Relaxed structures: R-3 ZnPdF6(01-12) on F-43m ZnS(110)

3 cells of ZnPdF6(01-12) on 4 of ZnS(110), with [01-1-1] along [001]; the film is strained by +4.1% and +0.4% in the plane and −0.1% along its normal. The learned potential PET-MAD placed the film on the substrate, for up to three pairs of terminations. DFT then relaxed up to 6 Å on each side of the interface, with the rest of the substrate held and the rest of the film rigid, and the same atoms of each slab alone.

The interface (108 F, 18 Pd, 40 S and 58 Zn atoms), relaxed in r2SCAN+rVV10:
224
Lattice="0 5.3705 0 -15.19 0 0 0 0 53.76" pbc="T T F"
S -11.394 4.121 6.837
S -7.597 4.121 6.837
S -3.799 4.121 6.837
S -0.002 4.121 6.837
Zn -13.294 3.067 7.402
Zn -9.497 3.067 7.402
Zn -5.699 3.067 7.402
Zn -1.902 3.067 7.402
Zn -15.188 5.366 8.777
Zn -11.391 5.366 8.777
Zn -7.593 5.366 8.777
Zn -3.796 5.366 8.777
S -13.29 1.343 8.879
S -9.493 1.343 8.879
S -5.695 1.343 8.879
S -1.898 1.343 8.879
S -11.391 4.047 10.736
S -7.594 4.047 10.736
S -3.796 4.047 10.736
S 0.001 4.047 10.736
Zn -13.29 2.696 10.785
Zn -9.493 2.696 10.785
Zn -5.695 2.696 10.785
Zn -1.898 2.696 10.785
Zn -11.393 0 12.655
Zn -7.595 0 12.655
Zn -3.798 0 12.655
Zn 0 0 12.655
S -13.291 1.343 12.655
S -9.494 1.343 12.655
S -5.696 1.343 12.655
S -1.899 1.343 12.655
Zn -13.291 2.685 14.554
Zn -9.494 2.685 14.554
Zn -5.696 2.685 14.554
Zn -1.899 2.685 14.554
S -11.393 4.028 14.554
S -7.595 4.028 14.554
S -3.798 4.028 14.554
S 0 4.028 14.554
Zn -11.393 0 16.453
Zn -7.595 0 16.453
Zn -3.798 0 16.453
Zn 0 0 16.453
S -13.291 1.343 16.453
S -9.494 1.343 16.453
S -5.696 1.343 16.453
S -1.899 1.343 16.453
Zn -13.291 2.685 18.352
Zn -9.494 2.685 18.352
Zn -5.696 2.685 18.352
Zn -1.899 2.685 18.352
S -11.393 4.028 18.352
S -7.595 4.028 18.352
S -3.798 4.028 18.352
S 0 4.028 18.352
Zn -11.428 0.02 20.236
Zn -7.577 0.027 20.224
S -9.504 1.331 20.211
S -5.673 1.346 20.254
S -13.313 1.378 20.299
S -1.893 1.379 20.331
Zn -3.769 5.363 20.264
Zn -0.013 5.367 20.283
Zn -9.498 2.684 22.118
S -11.397 4.033 22.121
S -7.589 3.985 22.052
Zn -5.708 2.641 22.228
S -3.802 3.997 22.155
S -0.001 4.059 22.224
Zn -13.294 2.698 22.284
Zn -1.884 2.69 22.344
Zn -11.365 0.267 23.739
Zn -7.715 0.08 23.794
Zn -3.839 0.184 23.867
Zn -15.082 0.204 24.005
S -9.486 1.441 23.989
S -5.81 1.293 24.085
S -13.184 1.486 24.241
S -1.9 1.355 24.291
F -13.975 4.249 25.195
F -8.555 4.157 25.183
F -3.614 4.155 25.29
F -10.947 5.166 26.312
F -0.151 2.436 26.547
F -10.346 2.496 26.525
F -0.837 5.068 26.506
F -5.16 2.447 26.575
F -5.883 5.059 26.57
Zn -1.811 1.434 26.917
Pd -9.34 4.115 26.948
Zn -11.912 1.399 27.026
Pd -14.453 4.072 27.037
Zn -6.748 1.419 27.105
Pd -4.284 4.091 27.086
F -8.405 0.427 27.334
F -13.541 0.367 27.456
F -3.41 0.424 27.472
F -12.843 3.09 27.46
F -7.768 3.057 27.479
F -2.697 3.104 27.56
F -10.043 4.009 28.748
F -1.034 1.236 28.84
F -15.091 3.902 28.845
F -11.121 1.25 28.864
F -5.989 1.254 28.913
F -5.002 3.949 28.858
F -13.401 2.02 30.1
F -8.332 2.031 30.098
F -3.285 2.018 30.108
F -12.709 4.769 30.115
F -7.653 4.779 30.108
F -2.59 4.77 30.109
Pd -11.839 1.033 30.634
Pd -6.772 1.035 30.646
Pd -1.715 1.034 30.625
Zn -9.322 3.725 30.607
Zn -14.371 3.719 30.657
Zn -4.237 3.718 30.659
F -10.267 0.052 31.169
F -5.203 0.052 31.169
F -0.14 0.052 31.169
F -10.976 2.677 31.152
F -5.912 2.677 31.152
F -0.849 2.677 31.152
F -12.587 0.801 32.389
F -7.523 0.801 32.389
F -2.46 0.801 32.389
F -13.625 3.49 32.457
F -8.562 3.49 32.457
F -3.498 3.49 32.457
F -10.175 1.612 33.689
F -5.111 1.612 33.689
F -0.048 1.612 33.689
F -10.881 4.237 33.675
F -5.818 4.237 33.675
F -0.754 4.237 33.675
Zn -11.841 0.571 34.216
Zn -6.777 0.571 34.216
Zn -1.714 0.571 34.216
Pd -14.373 3.255 34.213
Pd -9.31 3.255 34.213
Pd -4.246 3.255 34.213
F -13.507 4.899 34.733
F -8.444 4.899 34.733
F -3.381 4.899 34.733
F -12.798 2.275 34.751
F -7.735 2.275 34.751
F -2.672 2.275 34.751
F -11.093 0.342 36.039
F -6.03 0.342 36.039
F -0.967 0.342 36.039
F -15.118 3.024 35.971
F -10.055 3.024 35.971
F -4.992 3.024 35.971
F -13.413 1.089 37.256
F -8.349 1.089 37.256
F -3.286 1.089 37.256
F -12.706 3.835 37.271
F -7.643 3.835 37.271
F -2.579 3.835 37.271
Pd -11.841 0.107 37.795
Pd -6.778 0.107 37.795
Pd -1.715 0.107 37.795
Zn -14.372 2.793 37.797
Zn -9.309 2.793 37.797
Zn -4.246 2.793 37.797
F -10.976 1.752 38.315
F -5.912 1.752 38.315
F -0.849 1.752 38.315
F -10.267 4.498 38.333
F -5.203 4.498 38.333
F -0.14 4.498 38.333
F -13.625 2.565 39.621
F -8.562 2.565 39.621
F -3.498 2.565 39.621
F -12.587 5.247 39.553
F -7.523 5.247 39.553
F -2.46 5.247 39.553
F -10.881 3.312 40.838
F -5.818 3.312 40.838
F -0.754 3.312 40.838
F -10.175 0.687 40.852
F -5.111 0.687 40.852
F -0.048 0.687 40.852
Pd -14.378 2.329 41.367
Pd -9.315 2.329 41.367
Pd -4.251 2.329 41.367
Zn -11.828 5.014 41.41
Zn -6.765 5.014 41.41
Zn -1.702 5.014 41.41
F -12.824 1.33 41.935
F -7.761 1.33 41.935
F -2.697 1.33 41.935
F -13.499 3.962 41.906
F -8.436 3.962 41.906
F -3.372 3.962 41.906
F -15.172 2.106 43.102
F -10.109 2.106 43.102
F -5.046 2.106 43.102
F -11.115 4.809 43.248
F -6.052 4.809 43.248
F -0.989 4.809 43.248
F -13.363 0.314 44.618
F -8.299 0.314 44.618
F -3.236 0.314 44.618
F -12.756 2.988 44.601
F -7.693 2.988 44.601
F -2.629 2.988 44.601
Zn -14.416 1.953 44.892
Zn -9.353 1.953 44.892
Zn -4.29 1.953 44.892
Pd -11.819 4.615 45.084
Pd -6.755 4.615 45.084
Pd -1.692 4.615 45.084
F -10.855 0.856 45.577
F -5.792 0.856 45.577
F -0.729 0.856 45.577
F -10.268 3.555 45.571
F -5.205 3.555 45.571
F -0.142 3.555 45.571
F -12.481 4.447 46.81
F -7.418 4.447 46.81
F -2.354 4.447 46.81

The strained slab of R-3 ZnPdF6(01-12) alone (108 F, 18 Pd and 18 Zn atoms), relaxed in r2SCAN+rVV10:
144
Lattice="0 5.3705 0 -15.19 0 0 0 0 35.84" pbc="T T F"
F -13.744 4.289 7.114
F -8.681 4.29 7.114
F -3.618 4.29 7.114
F -10.271 2.505 8.36
F -5.208 2.506 8.36
F -0.145 2.506 8.36
F -10.875 5.165 8.379
F -5.812 5.165 8.379
F -0.748 5.165 8.38
Pd -14.382 4.117 8.851
Pd -9.318 4.117 8.852
Pd -4.255 4.117 8.851
Zn -11.78 1.413 9.046
Zn -6.717 1.414 9.047
Zn -1.654 1.413 9.047
F -13.446 0.376 9.317
F -8.383 0.376 9.318
F -3.32 0.376 9.317
F -12.823 3.063 9.3
F -7.76 3.063 9.302
F -2.697 3.063 9.3
F -15.057 3.918 10.69
F -9.995 3.919 10.69
F -4.931 3.919 10.69
F -11.012 1.247 10.83
F -5.949 1.247 10.83
F -0.886 1.247 10.83
F -13.351 2.023 12.001
F -8.288 2.023 12.001
F -3.224 2.023 12.001
F -12.675 4.772 12.025
F -7.612 4.772 12.025
F -2.548 4.772 12.025
Zn -14.346 3.717 12.52
Zn -9.283 3.717 12.52
Zn -4.219 3.717 12.52
Pd -11.799 1.03 12.564
Pd -6.736 1.03 12.564
Pd -1.672 1.03 12.564
F -10.233 0.048 13.088
F -5.17 0.048 13.088
F -0.107 0.048 13.088
F -10.942 2.672 13.07
F -5.879 2.672 13.07
F -0.816 2.672 13.07
F -12.553 0.797 14.307
F -7.49 0.797 14.307
F -2.426 0.797 14.307
F -13.591 3.486 14.375
F -8.528 3.486 14.375
F -3.465 3.486 14.375
F -10.141 1.608 15.607
F -5.078 1.608 15.607
F -0.014 1.608 15.607
F -10.848 4.233 15.593
F -5.784 4.233 15.593
F -0.721 4.233 15.593
Zn -11.807 0.566 16.134
Zn -6.744 0.566 16.134
Zn -1.681 0.566 16.134
Pd -14.339 3.251 16.132
Pd -9.276 3.251 16.132
Pd -4.213 3.251 16.132
F -12.765 2.271 16.669
F -7.702 2.271 16.669
F -2.638 2.271 16.669
F -13.474 4.895 16.652
F -8.411 4.895 16.652
F -3.347 4.895 16.652
F -15.085 3.02 17.889
F -10.021 3.02 17.889
F -4.958 3.02 17.889
F -11.06 0.338 17.957
F -5.997 0.338 17.957
F -0.933 0.338 17.957
F -13.379 1.085 19.174
F -8.316 1.085 19.174
F -3.253 1.085 19.174
F -12.673 3.831 19.189
F -7.609 3.831 19.189
F -2.546 3.831 19.189
Pd -11.808 0.103 19.713
Pd -6.744 0.103 19.713
Pd -1.681 0.103 19.713
Zn -14.339 2.789 19.716
Zn -9.275 2.789 19.716
Zn -4.212 2.789 19.716
F -10.942 1.747 20.233
F -5.879 1.747 20.233
F -0.816 1.747 20.233
F -10.233 4.494 20.251
F -5.17 4.494 20.251
F -0.107 4.494 20.251
F -13.591 2.561 21.539
F -8.528 2.561 21.539
F -3.465 2.561 21.539
F -12.553 5.242 21.471
F -7.49 5.242 21.471
F -2.426 5.242 21.471
F -10.141 0.683 22.771
F -5.078 0.683 22.771
F -0.014 0.683 22.771
F -10.848 3.308 22.756
F -5.784 3.308 22.756
F -0.721 3.308 22.756
Pd -14.344 2.325 23.285
Pd -9.281 2.325 23.285
Pd -4.218 2.325 23.285
Zn -11.795 5.01 23.328
Zn -6.732 5.01 23.328
Zn -1.668 5.01 23.328
F -13.466 3.958 23.824
F -8.402 3.958 23.824
F -3.339 3.958 23.824
F -12.791 1.326 23.853
F -7.727 1.326 23.853
F -2.664 1.326 23.853
F -15.139 2.102 25.02
F -10.076 2.102 25.02
F -5.012 2.102 25.02
F -11.082 4.805 25.166
F -6.019 4.805 25.166
F -0.955 4.805 25.166
F -13.329 0.309 26.536
F -8.266 0.309 26.536
F -3.203 0.309 26.536
F -12.723 2.984 26.519
F -7.659 2.984 26.519
F -2.596 2.984 26.519
Zn -14.383 1.949 26.81
Zn -9.319 1.949 26.81
Zn -4.256 1.949 26.81
Pd -11.785 4.611 27.002
Pd -6.722 4.611 27.002
Pd -1.658 4.611 27.002
F -10.822 0.852 27.496
F -5.759 0.852 27.496
F -0.695 0.852 27.496
F -10.235 3.551 27.489
F -5.172 3.551 27.489
F -0.108 3.551 27.489
F -12.447 4.443 28.729
F -7.384 4.443 28.729
F -2.321 4.443 28.729
